Relaxed surfaces of LuPdAl2 (Cmcm)

Miller indices refer to the conventional cell with roughly a = 4.2 Å, b = 10.1 Å, c = 6.8 Å. A slab's termination, or an adsorbate's site, needn't be the most stable one. Unless it was free, the lattice is the bulk crystal's, which may come from another functional.

A (010) slab (8 Al, 4 Lu and 4 Pd atoms), relaxed in RPBE:
16
Lattice="4.3045 0 0 0 6.9542 0 0 0 23.901" pbc="T T F"
Lu 0 5.216 7.787
Al 2.152 0.388 8.393
Al 2.152 3.09 8.393
Pd 0 1.739 8.946
Pd 2.152 5.216 9.866
Al 0 3.814 10.561
Al 0 6.617 10.561
Lu 2.152 1.739 11.269
Lu 2.152 5.216 12.632
Al 0 0.337 13.34
Al 0 3.14 13.34
Pd 2.152 1.739 14.035
Pd 0 5.216 14.955
Al 2.152 3.865 15.508
Al 2.152 6.567 15.508
Lu 0 1.739 16.114

A (010) slab with N added as an adsorbate (16 Al, 8 Lu, 1 N and 8 Pd atoms), relaxed in RPBE with the first 18 atoms held:
33
Lattice="4.3045 6.9542 0 -4.3045 6.9542 0 0 0 23.901" pbc="T T F"
Lu 0 5.216 6.537
Lu 0 12.17 6.537
Al -2.152 7.342 7.143
Al 2.152 7.342 7.143
Al -2.152 10.044 7.143
Al 2.152 10.044 7.143
Pd 0 1.739 7.696
Pd 0 8.693 7.696
Pd -2.152 5.216 8.616
Pd 2.152 5.216 8.616
Al 0 3.814 9.311
Al 0 6.617 9.311
Al 0 10.769 9.311
Al 0 13.571 9.311
Lu -2.152 8.693 10.019
Lu 2.152 8.693 10.019
Lu -2.152 5.216 11.382
Lu 2.152 5.216 11.382
Al 0.022 0.367 12.128
Al 0.005 3.142 12.125
Al -0.022 7.321 12.128
Al -0.005 10.097 12.125
Pd 2.152 8.716 12.734
Pd -2.152 8.735 12.832
Pd -0.004 5.232 13.7
Pd 0.004 12.186 13.7
Al 2.152 6.527 14.157
Al -2.152 6.669 14.218
Al 2.152 3.847 14.256
Al -2.152 4.026 14.327
Lu -0.277 1.832 15.042
Lu 0.277 8.786 15.042
N 2.152 9.599 15.579

A (010) slab with N added as an adsorbate (16 Al, 8 Lu, 1 N and 8 Pd atoms), relaxed in RPBE with the first 18 atoms held:
33
Lattice="4.3045 6.9542 0 -4.3045 6.9542 0 0 0 23.901" pbc="T T F"
Lu 0 5.216 6.537
Lu 0 12.17 6.537
Al -2.152 7.342 7.143
Al 2.152 7.342 7.143
Al -2.152 10.044 7.143
Al 2.152 10.044 7.143
Pd 0 1.739 7.696
Pd 0 8.693 7.696
Pd -2.152 5.216 8.616
Pd 2.152 5.216 8.616
Al 0 3.814 9.311
Al 0 6.617 9.311
Al 0 10.769 9.311
Al 0 13.571 9.311
Lu -2.152 8.693 10.019
Lu 2.152 8.693 10.019
Lu -2.152 5.216 11.382
Lu 2.152 5.216 11.382
Al 0.017 0.33 12.118
Al 0.017 3.147 12.118
Al -0.017 7.284 12.118
Al -0.017 10.101 12.118
Pd 2.152 8.693 12.662
Pd -2.152 8.693 12.818
Pd 0 5.216 13.786
Pd 0 12.17 13.786
Al -2.152 3.746 14.253
Al 2.152 3.908 14.314
Al -2.152 6.524 14.314
Al 2.152 6.685 14.253
Lu 0.036 1.739 14.944
Lu -0.036 8.693 14.944
N 2.152 8.693 15.145
